Relaxed structures: Im-3m Na(100) on Pm-3m BaNbO3(100)

1 cell of Na(100) on 1 of BaNbO3(100), with [010] along [010]; the film is strained by −2.3% and −2.3% in the plane and +3.8% along its normal. The learned potential PET-MAD placed the film on the substrate, for up to three pairs of terminations. DFT then relaxed up to 6 Å on each side of the interface, with the rest of the substrate held and the rest of the film rigid, and the same atoms of each slab alone.

The interface (Ba3Na6Nb3O9), relaxed in r2SCAN+rVV10:
21
Lattice="4.0871 0 0 0 4.0871 0 0 0 35.84" pbc="T T F"
O 2.041 2.039 6.557
Ba 0.006 4.086 6.641
O 0 2.042 8.57
Nb 2.043 2.041 8.57
O 2.045 4.084 8.57
O 2.043 2.043 10.621
Ba 4.085 4.083 10.656
Nb 2.042 2.043 12.683
O 4.086 2.042 12.674
O 2.043 4.086 12.674
Ba 4.086 0 14.695
O 2.043 2.044 14.721
Nb 2.043 2.045 16.696
O 2.043 0.001 16.772
O 4.086 2.045 16.772
Na 0 0.004 18.278
Na 2.053 2.059 20.634
Na 0.014 0.021 22.921
Na 2.06 2.067 25.205
Na 0.017 0.023 27.347
Na 2.066 2.068 29.59

The strained slab of Im-3m Na(100) alone (Na6), relaxed in r2SCAN+rVV10:
6
Lattice="4.0871 0 0 0 4.0871 0 0 0 24" pbc="T T F"
Na 0.025 0.026 6.499
Na 2.068 2.07 8.672
Na 0.023 0.026 10.873
Na 2.066 2.07 13.072
Na 0.023 0.026 15.214
Na 2.071 2.072 17.457

The interface (Ba3Na6Nb3O9), relaxed in r2SCAN+rVV10:
21
Lattice="4.0871 0 0 0 4.0871 0 0 0 38.4" pbc="T T F"
O 0.001 2.045 7.547
O 2.042 4.086 7.546
Nb 2.044 2.044 7.615
Ba 4.085 4.085 9.509
O 2.045 2.043 9.552
O 2.046 0 11.608
O 0.002 2.044 11.609
Nb 2.045 2.043 11.614
Ba 0.001 0 13.597
O 2.045 2.043 13.68
O 2.045 0 15.696
O 0.001 2.044 15.696
Nb 2.045 2.044 15.694
Ba 0.001 0.001 17.6
O 2.043 2.043 17.699
Na 2.04 2.043 20.075
Na 4.077 4.086 22.2
Na 2.026 2.04 24.462
Na 4.067 4.082 26.698
Na 2.024 2.038 28.84
Na 4.072 4.084 31.082
